Relaxed structures from a DFT study of these cases:
- an O vacancy with added S near the interface of amorphous Al2O3 on amorphous InGaZnO4
- an O vacancy near the interface of amorphous Al2O3 on amorphous InGaZnO4

They can include metastable forms and reference structures, such as a clean host or a free molecule. Learned potentials proposed many of the starting structures, and made any amorphous part.

A periodic cell (Al52Ga20In20O157SZn20), relaxed in r2SCAN:
270
Lattice="11 0 0 0 11 0 0 0 25.6374" pbc="T T T"
O 0.282 9.904 0.233
Ga 8.271 3.735 0.312
O 7.581 9.472 0.268
In 2.567 3.952 0.498
Zn 6.882 0.238 0.641
O 5.696 7.162 0.633
Zn 3.591 0.541 0.709
Ga 5.69 5.287 1.091
O 8.955 5.327 1.05
In 3.581 7.513 1.103
O 1.394 7.706 1.146
In 9.424 9.091 1.106
O 5.884 3.242 1.183
In 10.947 6.127 1.181
O 3.834 5.385 1.336
O 3.096 2.225 1.628
O 9.065 2.657 1.6
O 3.378 9.771 1.57
O 0.418 0.954 1.728
Zn 10.973 2.874 1.655
Zn 1.504 9.66 1.807
O 5.696 0.327 2.213
O 0.908 4.457 2.212
Ga 5.835 2.107 2.578
O 9.708 7.51 2.551
O 8.855 10.508 2.622
O 6.415 5.576 2.87
Zn 8.461 5.792 2.909
Ga 10.431 0.305 3.122
O 4.382 7.723 3.105
Ga 2.912 2.047 3.426
In 4.418 9.92 3.42
Zn 8.868 2.856 3.518
O 0.483 9.723 3.484
O 1.152 6.705 3.738
O 7.177 2.009 3.841
O 4.649 2.707 3.897
Zn 5.026 4.721 4.018
Ga 1.363 4.845 3.996
Ga 10.838 7.97 3.955
O 3.025 0.368 4.096
O 9.31 4.57 4.221
Zn 2.96 7.137 4.317
In 6.129 7.379 4.27
O 10.099 1.52 4.42
O 1.701 2.982 4.384
O 6.186 9.462 4.416
In 7.618 10.975 4.395
O 3.239 5.198 4.614
Zn 1.723 10.217 4.947
O 8.008 6.98 5
O 3.099 8.874 5.138
Ga 5.76 2.414 5.519
O 6.221 4.215 5.528
Zn 0.123 2.731 5.64
O 10.793 8.161 5.758
O 0.82 4.821 5.883
In 8.262 5.042 5.92
O 8.908 10.208 5.851
O 6.687 0.962 6.093
O 5.2 6.825 6.13
In 2.785 4.017 6.387
O 4.165 2.32 6.591
Zn 0.355 6.492 6.647
In 8.754 8.265 6.622
O 1.062 10.747 6.695
In 4.085 8.35 6.903
Zn 2.795 0.901 7.074
O 9.714 2.488 7.098
In 9.956 0.369 7.216
O 1.504 2.485 7.163
O 9.475 6.335 7.296
Zn 5.668 5.412 7.441
O 4.301 10.431 7.367
O 1.932 7.555 7.494
Ga 0.998 9.144 7.63
O 7.434 4.55 7.791
O 7.038 8.807 7.816
In 6.467 10.863 7.814
O 4.028 4.508 8.041
O 10.26 9.124 8.299
Ga 4.394 2.717 8.545
O 8.37 0.441 8.632
In 8.069 2.683 8.596
O 6.063 1.938 8.722
In 0.211 3.082 8.726
Zn 8.663 5.616 8.939
O 4.262 8.312 9.034
O 3.324 1.178 9.132
O 2.022 9.704 9.217
Ga 3.923 10.223 9.238
O 10.897 1.03 9.283
O 9.521 3.988 9.503
O 5.946 6.079 9.474
Zn 2.389 7.636 9.487
In 6.319 8.139 9.673
O 1.784 3.894 9.818
Zn 1.578 0.433 9.928
Ga 10.09 8.208 9.895
O 8.471 7.272 10.027
O 5.684 10.374 9.989
O 0.51 7.096 10.13
Ga 4.681 5.221 10.442
O 4.47 3.375 10.466
In 9.36 0.442 10.593
Zn 6.044 1.437 10.632
O 7.952 1.985 10.749
O 3.177 6.365 10.767
Ga 2.764 2.89 11.086
In 1.145 5.413 11.166
O 9.797 9.498 11.222
O 2.029 1.288 11.568
O 10.9 3.675 11.807
Zn 8.148 6.602 11.787
O 3.429 9.28 11.823
O 7.65 4.814 11.976
O 5.913 8.218 12.027
Ga 4.153 7.413 12.079
In 8.931 3.127 12.205
Zn 5.136 10.2 12.225
O 5.138 1.108 12.256
O 5.082 5.686 12.331
O 2.419 3.991 12.544
O 10.116 1.014 12.583
Ga 0.918 1.147 13.009
Ga 9.88 9.05 13.023
Al 6.451 4.929 13.222
O 8.39 7.849 13.199
O 0.748 5.71 13.255
O 0.578 8.342 13.288
Ga 2.332 9.16 13.329
Al 0.609 3.97 13.391
O 7.752 1.849 13.596
O 3.136 7.361 13.569
Ga 5.941 1.867 13.699
Zn 3.758 4.57 13.725
O 5.475 3.622 13.805
Ga 6.679 8.338 13.858
O 1.51 10.734 13.958
O 6.254 10.109 14.068
O 1.004 2.497 14.243
Al 0.697 6.96 14.422
S 9.515 4.208 14.459
O 9.513 9.965 14.545
O 7.053 5.738 14.711
In 9.195 1.03 14.823
O 3.062 9.236 15.151
O 10.203 7.197 15.327
O 5.578 7.654 15.287
O 5.296 1.387 15.406
O 4.014 5.68 15.386
Al 3.549 7.51 15.373
Al 8.676 6.257 15.553
O 1.854 6.707 15.702
Al 1.884 10.406 15.729
Al 6.146 10.853 15.68
O 3.011 3.41 15.772
Al 5.683 5.771 15.934
Al 9.793 8.858 15.923
Al 1.282 2.5 16.059
O 8.142 8.078 16.137
Al 2.368 5.052 16.21
O 7.789 0.204 16.264
O 2.155 1.004 16.328
O 10.457 1.893 16.321
Al 4.545 2.722 16.395
O 0.379 9.606 16.403
O 0.686 4.219 16.469
Al 9.774 3.56 16.721
O 5.707 4.08 16.688
O 5.5 9.711 16.836
Al 6.548 8.198 16.932
O 8.753 5.134 16.985
O 8.026 2.74 17.218
O 3.833 7.651 17.304
O 6.486 6.395 17.414
Al 7.239 4.268 17.566
O 2.649 10.144 17.693
Al 7.86 1.1 17.794
Al 4.128 9.29 17.846
O 4.223 1.94 17.933
O 2.558 5.211 17.947
Al 0.885 9.54 18.129
Al 2.562 1.033 18.176
O 1.445 2.507 18.158
Al 2.696 6.876 18.423
O 10.175 3.456 18.543
Al 1.074 4.296 18.526
O 1.311 7.908 18.598
O 10.132 9.043 18.649
O 6.432 0.513 18.651
O 6.829 8.511 18.695
O 9.293 0.788 18.777
Al 10.839 1.781 18.822
O 0.013 5.702 18.843
O 0.801 0.164 18.899
Al 7.171 6.762 19.124
O 7.445 4.684 19.288
Al 9.392 4.994 19.316
Al 10.63 7.383 19.309
O 8.889 6.765 19.408
Al 5.067 1.479 19.476
O 4.545 9.295 19.619
Al 9.449 10.279 19.703
Al 6.364 9.943 19.79
O 3.306 0.828 19.891
O 3.428 6.749 20.013
O 1.791 4.26 20.333
O 5.923 6.356 20.326
O 5.958 2.769 20.443
O 7.955 10.205 20.544
O 0.396 1.877 20.56
Al 0.946 0.148 20.783
Al 6.12 4.591 20.773
Al 4.838 7.729 20.781
O 5.531 0.316 20.887
O 2.03 9.707 20.855
O 9.765 4.646 21.009
O 0.097 7.399 21.026
Al 3.731 10.405 20.969
Al 2.909 5.442 21.067
O 10.403 10.348 21.142
Al 1.292 3.012 21.49
O 6.206 8.739 21.452
O 4.344 4.536 21.609
Al 6.571 1.628 21.813
Al 1.645 8.134 21.796
Al 0.065 5.737 21.876
O 3.619 8.293 22.024
O 1.843 6.271 22.206
Al 7.573 9.595 22.155
O 8.235 2.314 22.253
O 7.16 4.843 22.285
Al 8.822 4.155 22.424
O 2.681 2.427 22.493
O 1.003 0.396 22.591
O 0.488 3.993 22.681
O 3.848 10.912 22.769
Al 4.125 3.354 22.913
Al 10.584 10.204 22.923
O 6.966 0.084 23.016
O 9.033 9.053 23.024
O 5.599 2.401 23.112
O 9.783 5.913 23.14
Al 2.467 0.84 23.336
O 0.735 8.802 23.293
O 5.01 6.435 23.537
Al 4.141 7.908 23.648
Al 6.558 5.755 23.697
Al 5.329 10.816 23.739
Al 9.272 7.441 23.799
Al 8.686 1.694 23.874
O 9.98 0.513 24.206
O 9.3 3.514 24.193
O 7.564 7.149 24.202
O 5.369 9.115 24.265
Al 0.078 3.94 24.355
O 4.051 3.489 24.679
O 2.826 8.032 24.777
O 2.163 0.547 25.003
Al 5.71 2.662 25.008
Al 1.04 8.366 25.031
O 6.672 4.587 25.066
O 5.176 0.83 25.188
O 7.485 1.941 25.175
O 0.987 5.149 25.236
Al 6.571 8.219 25.22
O 10.251 7.658 25.267
O 0.566 2.575 25.351
Al 0.448 0.742 25.509

A periodic cell (Al52Ga20In20O157SZn20, charge +1, net moment 1 μB), relaxed in r2SCAN:
270
Lattice="11 0 0 0 11 0 0 0 25.6374" pbc="T T T"
O 7.585 9.477 0.25
O 0.299 9.919 0.239
Ga 8.308 3.743 0.32
In 2.586 3.963 0.493
Zn 6.976 0.256 0.724
Zn 3.579 0.56 0.718
O 5.71 7.175 0.65
Ga 5.708 5.297 1.078
O 8.969 5.33 1.089
In 3.593 7.516 1.101
In 9.429 9.104 1.065
O 5.875 3.244 1.181
In 10.95 6.152 1.189
O 1.408 7.724 1.161
O 3.854 5.384 1.347
O 9.109 2.669 1.619
O 3.354 9.83 1.622
O 0.424 0.98 1.75
O 3.111 2.233 1.658
Zn 0.014 2.91 1.655
Zn 1.477 9.662 1.842
O 0.933 4.503 2.201
O 5.827 0.316 2.382
O 8.779 10.632 2.456
Ga 5.793 2.151 2.588
O 9.646 7.556 2.552
O 6.408 5.58 2.867
Zn 8.45 5.829 2.939
Ga 10.352 0.337 3.079
O 4.314 7.716 3.102
Ga 2.85 2.073 3.449
Zn 8.859 2.917 3.508
O 0.385 9.757 3.484
In 4.28 9.914 3.506
O 7.161 2.143 3.832
O 1.054 6.749 3.75
O 4.598 2.741 3.902
Zn 4.971 4.751 3.959
Ga 1.342 4.907 3.991
Ga 10.734 8.014 3.983
In 7.367 10.968 4.136
O 2.939 0.424 4.2
O 9.37 4.591 4.257
Zn 2.879 7.157 4.282
In 6.055 7.359 4.28
O 1.621 3.045 4.351
O 10.096 1.5 4.482
O 6.027 9.425 4.494
O 3.203 5.228 4.608
O 7.942 6.946 5.007
Zn 1.592 10.252 4.991
O 2.953 8.896 5.097
Ga 5.728 2.498 5.498
O 6.174 4.307 5.523
O 8.751 10.117 5.484
Zn 0.123 2.976 5.632
O 10.658 8.192 5.787
O 6.587 0.965 5.947
O 0.847 4.937 5.93
In 8.289 5.038 5.951
O 5.061 6.885 6.112
In 2.788 4.122 6.44
In 9.755 0.595 6.487
O 4.158 2.423 6.61
In 8.653 8.297 6.585
Zn 0.281 6.576 6.724
O 0.813 10.814 6.677
In 3.891 8.371 6.891
Zn 2.747 0.987 7.022
O 9.716 2.682 7.016
O 1.499 2.543 7.128
Zn 5.667 5.45 7.325
O 4.149 10.479 7.275
O 9.397 6.361 7.383
O 1.765 7.738 7.533
In 6.351 10.886 7.66
O 7.419 4.478 7.778
O 7.015 8.878 7.783
Ga 0.776 9.319 7.775
O 8.405 0.489 8.149
O 4.045 4.581 8.096
In 8.067 2.617 8.511
O 10.067 9.143 8.514
Ga 4.401 2.742 8.561
O 6.063 1.923 8.672
In 0.221 3.066 8.731
Zn 8.519 5.566 8.996
O 4.178 8.403 9.014
O 3.294 1.219 9.12
O 5.921 6.172 9.242
Ga 3.86 10.309 9.167
O 1.927 9.81 9.251
O 10.906 1.155 9.489
Zn 2.271 7.766 9.505
O 9.446 3.882 9.606
In 6.271 8.205 9.619
O 1.827 3.912 9.761
O 5.667 10.434 9.83
In 9.306 0.009 9.997
Ga 9.908 7.993 9.99
Zn 1.579 0.512 10.062
O 0.437 7.046 10.121
Ga 4.618 5.288 10.172
O 8.277 7.127 10.173
O 4.496 3.423 10.415
Zn 6.106 1.331 10.579
O 8.056 1.602 10.61
O 3.123 6.425 10.656
Ga 2.811 2.942 11.088
In 1.202 5.442 11.144
O 9.715 9.399 11.238
O 2.118 1.344 11.673
In 9.251 2.956 11.696
O 0.185 3.604 11.776
Zn 7.401 6.314 11.846
O 3.322 9.292 11.813
O 5.31 5.893 11.929
Ga 4.175 7.482 11.925
O 5.86 8.446 11.932
O 5.111 1.158 12.193
O 7.927 4.514 12.218
Zn 4.987 10.267 12.276
O 2.64 4.138 12.524
O 10.099 1.148 12.747
Ga 9.744 8.857 13.009
Ga 0.925 1.138 13.065
O 8.235 7.699 13.148
Al 0.942 3.926 13.324
O 0.701 5.647 13.271
O 0.514 8.249 13.329
Ga 2.258 9.068 13.324
Zn 4.18 4.971 13.38
O 3.275 7.266 13.495
Ga 5.733 1.954 13.682
O 7.59 2.181 13.776
Al 7.415 4.041 13.842
Ga 6.641 8.405 13.761
O 5.623 3.779 13.875
O 6.215 10.165 14.049
O 1.479 10.673 13.96
O 1.267 2.508 14.242
S 9.734 3.946 14.473
Al 0.641 6.867 14.467
O 9.449 9.879 14.493
In 9.132 0.996 14.671
O 7.36 5.486 14.967
O 3.045 9.152 15.103
O 5.724 7.572 15.224
Al 3.597 7.445 15.332
O 5.225 1.387 15.395
O 4.099 5.653 15.382
O 10.172 7.134 15.397
O 1.902 6.645 15.645
Al 1.901 10.361 15.719
Al 6.134 10.882 15.669
O 3.046 3.371 15.904
Al 5.785 5.663 15.876
Al 8.639 6.374 15.925
Al 9.825 8.871 15.911
O 10.453 1.954 16.122
Al 1.373 2.5 16.067
O 7.787 0.253 16.203
Al 2.47 5.023 16.207
O 8.214 8.137 16.31
O 2.131 0.951 16.354
O 0.39 9.589 16.409
Al 4.564 2.703 16.465
O 0.731 4.197 16.534
Al 9.867 3.554 16.816
O 5.748 4.029 16.762
O 5.513 9.693 16.796
Al 6.544 8.181 16.928
O 8.095 2.74 17.232
O 8.894 5.096 17.152
O 3.903 7.629 17.285
O 6.614 6.35 17.372
Al 7.285 4.242 17.622
O 2.678 10.098 17.683
Al 7.909 1.086 17.776
Al 4.167 9.27 17.855
O 4.249 1.861 17.965
O 2.619 5.207 17.951
Al 0.918 9.514 18.143
Al 2.578 0.981 18.205
O 1.469 2.463 18.188
Al 2.76 6.865 18.424
Al 1.148 4.279 18.537
O 6.486 0.49 18.646
O 10.23 3.402 18.607
O 1.357 7.876 18.583
O 9.361 0.759 18.743
O 6.798 8.473 18.699
O 10.192 9.023 18.689
O 0.854 0.136 18.936
Al 10.9 1.76 18.928
O 0.07 5.671 18.884
Al 7.207 6.749 19.144
O 7.475 4.662 19.333
Al 9.435 4.98 19.318
Al 10.681 7.36 19.325
O 8.928 6.757 19.401
Al 5.097 1.439 19.504
O 4.569 9.283 19.628
Al 9.495 10.264 19.716
Al 6.398 9.921 19.799
O 3.325 0.786 19.933
O 3.471 6.74 20.022
O 1.859 4.231 20.339
O 5.954 6.335 20.333
O 5.978 2.743 20.466
O 7.994 10.183 20.54
O 0.448 1.849 20.629
Al 1.002 0.116 20.822
Al 6.15 4.571 20.79
Al 4.879 7.716 20.786
O 5.574 0.286 20.896
O 2.058 9.667 20.874
O 9.79 4.644 21.023
O 0.124 7.388 21.042
Al 3.764 10.36 21.009
Al 2.954 5.431 21.076
O 10.432 10.356 21.164
Al 1.347 3.01 21.516
O 6.25 8.721 21.453
O 4.385 4.526 21.635
Al 6.599 1.608 21.833
Al 1.669 8.113 21.813
Al 0.094 5.728 21.887
O 3.668 8.299 22.03
O 1.883 6.262 22.208
Al 7.606 9.59 22.162
O 8.259 2.309 22.268
O 7.182 4.831 22.305
Al 8.844 4.147 22.432
O 2.718 2.414 22.519
O 1.051 0.352 22.625
O 0.53 3.998 22.689
O 3.896 10.909 22.804
Al 4.162 3.339 22.931
Al 10.612 10.195 22.943
O 7.003 0.078 23.034
O 9.063 9.05 23.037
O 5.622 2.362 23.146
O 9.818 5.903 23.16
O 0.754 8.779 23.307
Al 2.507 0.83 23.357
O 5.033 6.434 23.567
Al 6.583 5.752 23.708
Al 4.17 7.913 23.658
Al 9.299 7.434 23.803
Al 5.373 10.824 23.789
Al 8.708 1.693 23.889
O 10.008 0.52 24.22
O 9.327 3.515 24.206
O 7.592 7.144 24.211
O 5.392 9.113 24.273
Al 0.102 3.963 24.359
O 4.08 3.478 24.695
O 2.854 8.049 24.791
O 2.179 0.564 25.022
Al 5.734 2.645 25.035
Al 1.064 8.374 25.043
O 6.704 4.594 25.087
O 7.52 1.948 25.205
O 1.006 5.174 25.241
Al 6.588 8.214 25.221
O 5.224 0.811 25.27
O 10.271 7.661 25.277
O 0.598 2.598 25.362
Al 0.462 0.761 25.518

A periodic cell (Al52Ga20In20O157SZn20, charge +1, net moment 1 μB), relaxed in r2SCAN:
270
Lattice="11 0 0 0 11 0 0 0 25.6374" pbc="T T T"
O 0.272 9.909 0.241
Ga 8.274 3.731 0.309
O 7.577 9.474 0.269
In 2.57 3.96 0.503
O 5.697 7.171 0.643
Zn 6.89 0.238 0.662
Zn 3.561 0.55 0.699
O 8.969 5.32 1.046
Ga 5.694 5.294 1.082
In 3.584 7.521 1.101
O 1.396 7.714 1.149
In 9.419 9.094 1.103
O 5.879 3.24 1.187
In 10.951 6.135 1.17
O 3.84 5.388 1.352
O 3.095 2.224 1.637
O 9.061 2.654 1.607
Zn 10.972 2.882 1.645
O 3.373 9.804 1.597
O 0.415 0.961 1.736
Zn 1.497 9.664 1.807
O 0.913 4.462 2.209
O 5.777 0.322 2.294
Ga 5.846 2.122 2.587
O 9.697 7.516 2.553
O 8.844 10.529 2.612
O 6.426 5.582 2.865
Zn 8.469 5.789 2.895
Ga 10.42 0.316 3.124
O 4.381 7.734 3.101
Ga 2.914 2.055 3.433
In 4.404 9.93 3.446
Zn 8.891 2.86 3.521
O 0.467 9.731 3.481
O 1.138 6.716 3.742
O 7.18 2.07 3.868
O 4.651 2.73 3.9
Zn 5.017 4.74 3.987
Ga 1.353 4.862 3.988
Ga 10.823 7.98 3.957
O 3.039 0.4 4.167
O 9.352 4.579 4.209
Zn 2.954 7.148 4.294
In 6.138 7.382 4.255
In 7.568 10.981 4.345
O 1.713 3.004 4.395
O 10.112 1.515 4.452
O 6.16 9.455 4.456
O 3.238 5.213 4.617
Zn 1.699 10.226 4.936
O 8.01 6.978 5.018
O 3.065 8.879 5.126
Ga 5.789 2.452 5.497
O 6.219 4.264 5.531
Zn 0.133 2.773 5.633
O 10.788 8.181 5.764
O 8.872 10.213 5.811
O 0.823 4.843 5.89
In 8.327 5.045 5.917
O 6.662 0.968 6.067
O 5.173 6.848 6.099
In 2.781 4.034 6.365
O 4.184 2.389 6.603
In 8.752 8.277 6.622
Zn 0.369 6.518 6.657
O 1.033 10.768 6.683
In 4.046 8.354 6.888
Zn 2.798 0.912 7.016
In 9.94 0.42 7.108
O 9.729 2.548 7.093
O 1.524 2.508 7.17
Zn 5.744 5.422 7.31
O 9.494 6.338 7.312
O 4.277 10.447 7.326
O 1.914 7.579 7.521
Ga 0.966 9.167 7.623
O 7.468 4.532 7.774
O 7.039 8.81 7.814
In 6.47 10.854 7.774
O 4.062 4.559 8.074
O 10.238 9.117 8.31
Ga 4.411 2.671 8.529
O 8.387 0.45 8.564
In 8.081 2.673 8.593
O 6.083 1.931 8.705
In 0.218 3.1 8.73
Zn 8.665 5.601 8.938
O 4.238 8.329 9.017
O 3.318 1.181 9.109
O 2.006 9.737 9.208
Ga 3.915 10.245 9.196
O 10.896 1.056 9.263
O 5.933 6.101 9.405
Zn 2.359 7.729 9.546
O 9.514 3.971 9.566
In 6.298 8.151 9.661
O 1.801 3.943 9.816
Zn 1.574 0.469 9.908
Ga 4.428 5.221 9.895
Ga 10.064 8.186 9.89
O 5.672 10.401 9.933
O 8.452 7.248 10.021
O 0.51 7.115 10.169
O 4.46 3.408 10.404
In 9.364 0.382 10.524
Zn 6.064 1.397 10.606
O 7.966 1.927 10.733
O 3.187 6.349 10.742
Ga 2.796 2.9 11.069
In 1.127 5.438 11.182
O 9.776 9.465 11.226
O 2.046 1.305 11.559
O 10.982 3.641 11.809
Zn 8.091 6.595 11.771
O 3.42 9.231 11.811
O 5.93 8.301 11.957
In 9.017 3.094 12.103
O 7.762 4.785 12.089
Ga 4.224 7.362 12.065
Zn 5.089 10.214 12.22
O 5.201 1.115 12.257
O 10.1 1 12.53
O 2.492 3.997 12.546
O 5.212 5.825 12.521
Ga 0.902 1.07 12.969
Ga 9.855 8.999 13.026
O 8.357 7.82 13.209
Al 0.824 3.879 13.326
Al 6.51 4.921 13.284
O 0.706 5.615 13.331
O 0.545 8.258 13.275
Ga 2.312 9.076 13.302
O 3.128 7.291 13.533
Zn 3.853 4.771 13.613
Ga 5.978 1.904 13.702
O 7.819 2.026 13.662
O 5.475 3.637 13.821
Ga 6.648 8.348 13.815
O 1.487 10.662 13.918
O 6.254 10.118 14.06
O 0.959 2.415 14.222
S 9.518 4.229 14.518
Al 0.659 6.915 14.456
O 9.51 9.942 14.54
In 9.203 1.002 14.822
O 7.122 5.651 14.82
O 3.061 9.196 15.111
O 5.604 7.619 15.259
O 5.307 1.391 15.39
O 4.007 5.66 15.416
O 10.186 7.184 15.372
Al 3.543 7.477 15.361
Al 8.653 6.292 15.682
O 1.85 6.696 15.699
Al 1.889 10.371 15.702
Al 6.132 10.848 15.676
O 2.968 3.38 15.786
Al 9.791 8.861 15.947
Al 1.267 2.476 16.047
Al 5.68 5.737 15.955
Al 2.342 5.024 16.185
O 8.151 8.083 16.198
O 7.78 0.205 16.25
O 2.131 0.973 16.302
O 10.437 1.871 16.33
O 0.61 4.21 16.294
Al 4.522 2.714 16.378
O 0.384 9.592 16.39
O 5.687 4.06 16.725
Al 9.754 3.531 16.765
O 5.485 9.694 16.818
Al 6.534 8.189 16.935
O 8.768 5.12 17.068
O 8.025 2.737 17.234
O 3.832 7.629 17.297
O 6.489 6.384 17.423
Al 7.219 4.254 17.6
O 2.651 10.124 17.669
Al 7.851 1.087 17.792
Al 4.124 9.269 17.847
O 4.209 1.912 17.912
O 2.49 5.187 17.926
O 1.431 2.523 18.104
Al 0.89 9.533 18.117
Al 2.552 1.019 18.152
Al 2.68 6.854 18.407
O 6.422 0.503 18.643
O 10.195 3.45 18.558
Al 1.077 4.278 18.629
O 1.306 7.9 18.59
O 10.132 9.043 18.635
O 6.802 8.506 18.698
O 9.29 0.776 18.769
Al 10.837 1.762 18.805
O 0.815 0.166 18.874
O 0.013 5.693 18.864
Al 7.16 6.766 19.14
O 7.433 4.678 19.314
Al 9.375 5.001 19.308
Al 10.627 7.384 19.312
O 8.882 6.774 19.404
Al 5.052 1.476 19.466
O 4.528 9.29 19.619
Al 9.437 10.267 19.699
Al 6.351 9.938 19.796
O 3.289 0.829 19.881
O 3.419 6.723 19.996
O 5.912 6.353 20.337
O 5.939 2.764 20.443
O 1.809 4.234 20.355
O 0.411 1.877 20.535
O 7.946 10.198 20.543
Al 0.951 0.146 20.768
Al 6.111 4.588 20.785
Al 4.822 7.725 20.774
O 5.515 0.313 20.879
O 2.03 9.705 20.853
O 9.752 4.654 21.005
O 0.087 7.406 21.028
Al 3.727 10.414 20.964
Al 2.91 5.441 21.086
O 10.405 10.348 21.126
O 6.189 8.74 21.45
Al 1.287 2.988 21.513
O 4.343 4.537 21.63
Al 6.559 1.623 21.812
Al 1.638 8.133 21.797
Al 0.049 5.739 21.878
O 3.604 8.264 22.024
O 1.825 6.263 22.205
Al 7.561 9.59 22.156
O 8.225 2.311 22.251
O 7.152 4.838 22.295
Al 8.815 4.15 22.422
O 2.68 2.423 22.509
O 0.995 0.41 22.575
O 0.468 3.982 22.678
O 3.844 10.903 22.772
Al 4.123 3.349 22.927
Al 10.578 10.209 22.911
O 6.957 0.082 23.013
O 9.03 9.055 23.017
O 5.589 2.383 23.124
O 9.778 5.911 23.147
Al 2.46 0.829 23.334
O 0.735 8.814 23.292
O 5.004 6.431 23.566
Al 4.138 7.907 23.65
Al 6.556 5.756 23.703
Al 5.324 10.819 23.75
Al 9.269 7.444 23.798
Al 8.676 1.69 23.871
O 9.976 0.512 24.201
O 9.292 3.51 24.195
O 7.562 7.153 24.202
O 5.366 9.115 24.264
Al 0.071 3.941 24.356
O 4.053 3.484 24.693
O 2.826 8.047 24.784
O 2.145 0.54 24.998
Al 5.707 2.652 25.02
Al 1.037 8.378 25.03
O 6.675 4.592 25.078
O 5.175 0.818 25.217
O 7.482 1.937 25.18
O 0.992 5.147 25.233
Al 6.568 8.222 25.219
O 10.253 7.662 25.265
O 0.558 2.576 25.353
Al 0.432 0.745 25.51
